Relaxed point defects in Cd2SeTe (R3m)

Each is one defect in a periodic cell, named by the atoms that it adds and removes. Nearby atoms may have rearranged, and its site needn't be the most stable one. Unless it was free, the lattice is the bulk crystal's, which may come from another functional.

One interstitial Cd atom (Cd49Se24Te24, charge +2), relaxed in r2SCAN+rVV10:
97
Lattice="4.4619 -12.8803 -7.2879 8.9237 -10.3042 7.2879 -11.1547 -11.5923 0" pbc="T T T"
Cd -6.613 -24.423 -7.251
Se -2.235 -24.468 -4.65
Se -0.009 -20.615 -4.652
Se -4.464 -20.614 -4.649
Se -2.232 -16.747 -4.604
Se 2.222 -16.741 -4.637
Se 6.681 -16.737 -4.609
Se -0.002 -12.889 -4.636
Se 4.451 -12.89 -4.643
Se 2.228 -9.033 -4.606
Cd -0.006 -25.756 -3.887
Cd -4.45 -25.742 -3.88
Cd -6.676 -21.905 -3.876
Cd -2.234 -21.899 -3.889
Cd 2.213 -21.904 -3.885
Cd -0.002 -18.058 -3.868
Cd -4.476 -18.049 -3.859
Cd 4.447 -18.049 -3.872
Cd -2.249 -14.163 -3.859
Cd 2.224 -14.173 -3.864
Cd -0.026 -10.31 -3.865
Te 2.263 -29.622 -1.075
Te 0.002 -25.764 -1.07
Te 4.448 -25.734 -1.077
Te -2.2 -21.876 -1.058
Te 2.237 -21.894 -1.073
Te 6.661 -21.886 -1.087
Te 11.148 -21.795 -1.053
Te -4.471 -18.026 -1.052
Te 0.013 -18.026 -1.061
Te 4.456 -18.039 -1.065
Te 8.889 -18.049 -1.071
Te -2.23 -14.168 -1.055
Te 2.223 -14.172 -1.061
Te 6.684 -14.2 -1.052
Te -6.677 -14.146 -1.076
Te -4.465 -10.31 -1.065
Te -0.02 -10.311 -1.059
Te 4.425 -10.301 -1.05
Te -2.239 -6.472 -1.085
Te 2.195 -6.464 -1.069
Te 0.085 -2.632 -1.051
Cd -4.454 -23.18 -0.173
Cd 4.47 -30.921 0.008
Cd -2.216 -27.051 -0.033
Cd 2.222 -27.037 -0.007
Cd 0.024 -23.19 -0.03
Cd 4.444 -23.171 0.011
Cd -6.693 -19.312 -0.026
Cd -2.221 -19.293 -0.029
Cd 2.23 -19.327 -0.009
Cd 6.663 -19.326 0.009
Cd -4.448 -15.454 -0.006
Cd -0.005 -15.457 -0.006
Cd 4.436 -15.472 -0.019
Cd -6.682 -11.584 0.007
Cd -2.246 -11.599 0
Cd 2.197 -11.606 -0.016
Cd -4.461 -7.755 0.008
Cd -0.024 -7.753 0.009
Cd -2.235 -3.968 0.049
Cd 0.001 -30.675 0.094
Cd 6.471 -27.176 0.101
Cd 8.829 -23.133 0.05
Cd -8.712 -15.574 0.092
Se 2.236 -27.059 2.626
Se 0.033 -23.174 2.614
Se 4.461 -23.186 2.638
Se -2.202 -19.3 2.617
Se 2.237 -19.324 2.627
Se 6.683 -19.334 2.635
Se -0.007 -15.456 2.631
Se 4.452 -15.495 2.622
Se 8.922 -15.5 2.61
Se -4.465 -15.447 2.629
Se -2.247 -11.591 2.633
Se 2.185 -11.578 2.625
Se 6.687 -11.598 2.628
Se -0.023 -7.728 2.635
Se 4.424 -7.708 2.616
Cd -2.105 -24.549 3.304
Cd -4.463 -20.47 3.299
Cd 4.324 -12.954 3.318
Cd 0.018 -28.333 3.404
Cd 2.249 -24.49 3.392
Cd 0.018 -20.602 3.383
Cd 4.455 -20.617 3.411
Cd 2.201 -16.759 3.388
Cd 6.684 -16.771 3.39
Cd -6.673 -16.727 3.4
Cd -2.238 -16.723 3.39
Cd -0.04 -12.892 3.389
Cd 2.2 -9.006 3.388
Cd 6.69 -11.596 5.332
Te 0.026 -20.598 6.2
Te 2.246 -16.771 6.211
Te 4.368 -12.932 6.245

Te in place of one Cd atom (Cd47Se24Te25, charge +2), relaxed in r2SCAN+rVV10:
96
Lattice="4.4619 -12.8803 -7.2879 8.9237 -10.3042 7.2879 -11.1547 -11.5923 0" pbc="T T T"
Se -2.226 -16.757 -4.666
Se -2.235 -24.46 -4.637
Se -4.457 -20.626 -4.634
Se 0.014 -20.605 -4.648
Se 2.24 -16.742 -4.614
Se 6.693 -16.745 -4.63
Se 0.003 -12.881 -4.615
Se 2.235 -9.025 -4.627
Se 4.467 -12.89 -4.412
Cd 0.009 -25.758 -3.885
Cd -2.204 -21.882 -3.871
Cd 2.234 -21.904 -3.88
Cd 4.465 -18.055 -3.862
Cd -4.449 -18.032 -3.888
Cd -0.012 -18.042 -3.872
Cd -2.244 -14.193 -3.875
Cd -0.016 -10.295 -3.86
Cd -4.39 -25.795 -3.805
Cd -6.685 -21.838 -3.793
Cd 2.174 -14.202 -3.78
Te 11.091 -21.877 -1.175
Te 2.234 -29.626 -1.088
Te 0.008 -25.785 -1.078
Te 4.475 -25.765 -1.069
Te -2.212 -21.897 -1.066
Te 2.277 -21.901 -1.07
Te 6.745 -21.891 -1.052
Te 8.933 -18.077 -1.063
Te -4.482 -18.024 -1.079
Te 0.008 -18.022 -1.065
Te 4.471 -18.035 -1.054
Te -6.685 -14.158 -1.103
Te -2.245 -14.157 -1.069
Te -4.483 -10.269 -1.065
Te -0.025 -10.303 -1.052
Te -2.195 -6.401 -1.053
Te 2.195 -6.403 -1.066
Te 2.217 -14.17 -0.993
Te 6.711 -14.198 -1.014
Te 4.445 -10.276 -1
Cd -4.454 -23.185 -0.063
Cd 0.041 -23.198 -0.084
Cd -2.239 -19.301 -0.074
Cd 0.03 -30.852 0.046
Cd 4.444 -30.849 0.042
Cd -2.197 -27.091 -0.012
Cd 6.671 -27.086 -0.01
Cd 2.246 -27.043 -0.025
Cd 4.506 -23.193 -0.022
Cd -6.72 -19.268 -0.01
Cd 2.233 -19.325 -0.032
Cd 6.682 -19.32 0.021
Cd -8.842 -15.453 0.046
Cd -4.46 -15.456 -0.028
Cd -0.038 -15.457 0.002
Cd 4.457 -15.469 0.006
Cd -6.626 -11.638 0.041
Cd -2.263 -11.59 -0.007
Cd 2.201 -11.579 0.005
Cd -4.424 -7.693 0.011
Cd 0.002 -7.743 0.023
Cd 8.877 -23.269 0.066
Cd -2.304 -3.861 0.067
Se 2.247 -27.066 2.609
Se 0.035 -23.203 2.576
Se 4.479 -23.189 2.615
Se -2.232 -19.286 2.585
Se 2.242 -19.315 2.617
Se 4.448 -15.465 2.645
Se 8.931 -15.467 2.635
Se -4.474 -15.441 2.607
Se -0.016 -15.445 2.637
Se -2.246 -11.588 2.627
Se 2.211 -11.589 2.642
Se 6.666 -11.607 2.597
Se 4.452 -7.718 2.634
Se 6.687 -19.314 2.652
Se 0.007 -7.736 2.651
Cd -2.224 -24.455 3.18
Cd -4.449 -20.61 3.178
Cd -0.004 -20.613 3.164
Cd 0.027 -28.328 3.399
Cd 2.273 -24.497 3.358
Cd 4.466 -20.627 3.399
Cd -6.67 -16.733 3.402
Cd -2.245 -16.703 3.375
Cd 2.204 -16.733 3.395
Cd 6.679 -16.739 3.407
Cd -0.022 -12.87 3.407
Cd 4.422 -12.893 3.379
Cd 2.225 -9.029 3.413
Te 0.067 -20.577 6.097
Te 8.925 -12.932 6.119
Te 2.233 -16.785 6.221
Te 4.444 -12.903 6.208
Te -2.222 -21.879 7.247

One Cd vacancy (Cd47Se24Te24, charge -2), relaxed in r2SCAN+rVV10:
95
Lattice="4.4619 -12.8803 -7.2879 8.9237 -10.3042 7.2879 -11.1547 -11.5923 0" pbc="T T T"
Se 4.468 -12.876 -4.935
Se -2.253 -24.473 -4.678
Se -4.476 -20.625 -4.677
Se -0.004 -20.602 -4.652
Se -2.231 -16.747 -4.653
Se 2.235 -16.715 -4.687
Se 6.684 -16.717 -4.691
Se 0.028 -12.89 -4.689
Se 2.253 -9.038 -4.692
Cd -4.591 -25.683 -3.936
Cd -0.042 -25.748 -3.889
Cd -6.69 -22.045 -3.933
Cd -2.255 -21.906 -3.887
Cd 2.229 -21.888 -3.873
Cd -4.461 -18.069 -3.893
Cd 0.034 -18.008 -3.897
Cd 4.461 -17.993 -3.907
Cd -2.193 -14.154 -3.906
Cd 2.368 -14.089 -3.944
Cd 0.034 -10.323 -3.911
Te 0 -25.752 -1.058
Te 4.459 -25.769 -1.056
Te -2.23 -21.9 -1.056
Te 6.742 -21.911 -1.051
Te -4.45 -18.038 -1.061
Te -0.006 -18.039 -1.064
Te 4.46 -18.034 -1.068
Te 8.957 -18.049 -1.06
Te -2.238 -14.167 -1.07
Te 2.234 -14.166 -1.089
Te 6.703 -14.166 -1.086
Te -0.005 -10.301 -1.072
Te 4.468 -10.297 -1.081
Te 2.235 -6.403 -1.059
Te 2.231 -29.658 -1.044
Te 2.236 -21.907 -1.048
Te -6.717 -14.146 -1.043
Te -4.499 -10.298 -1.049
Te -2.225 -6.389 -1.047
Te 11.498 -22.102 -0.943
Cd 4.457 -31.099 -0.067
Cd 9.098 -23.106 -0.082
Cd 11.152 -19.51 -0.087
Cd -6.848 -11.499 -0.069
Cd -2.074 -3.75 -0.081
Cd 2.067 -3.768 -0.087
Cd 2.221 -27.086 -0.012
Cd 6.715 -27.059 -0.017
Cd -0.009 -23.185 0.049
Cd 4.495 -23.184 -0.01
Cd -2.233 -19.331 0.043
Cd 2.229 -19.32 0.008
Cd 6.706 -19.319 -0.024
Cd 8.922 -15.468 0.003
Cd -4.495 -15.447 -0.018
Cd 0.005 -15.449 -0.019
Cd 4.47 -15.441 -0.019
Cd -2.249 -11.582 -0.019
Cd 2.243 -11.591 -0.02
Cd 6.684 -11.599 0.026
Cd -4.452 -7.705 -0.017
Cd 0.005 -7.714 -0.026
Cd 4.456 -7.722 0.003
Se 2.234 -27.054 2.636
Se 4.466 -23.188 2.636
Se 2.222 -19.328 2.65
Se 6.703 -19.325 2.627
Se -4.468 -15.454 2.633
Se -0.007 -15.46 2.628
Se 4.464 -15.456 2.629
Se 8.931 -15.453 2.649
Se -2.24 -11.59 2.632
Se 2.227 -11.59 2.629
Se -0.002 -7.717 2.628
Se 4.47 -7.727 2.648
Se -0.011 -23.177 2.669
Se -2.23 -19.339 2.664
Se 6.705 -11.587 2.655
Cd 0.001 -28.383 3.396
Cd 2.211 -24.471 3.429
Cd 4.466 -20.606 3.417
Cd -2.246 -16.77 3.429
Cd -6.735 -16.726 3.394
Cd 2.234 -16.747 3.418
Cd 6.703 -16.747 3.418
Cd -0.004 -12.882 3.406
Cd 4.482 -12.868 3.425
Cd 2.233 -9.005 3.415
Cd 0.015 -20.599 3.617
Cd 8.921 -12.904 3.605
Cd 6.673 -9.013 3.606
Te 2.194 -16.773 6.239
Te 4.477 -12.874 6.239
Te 8.92 -12.479 6.346
Te -0.33 -20.803 6.359
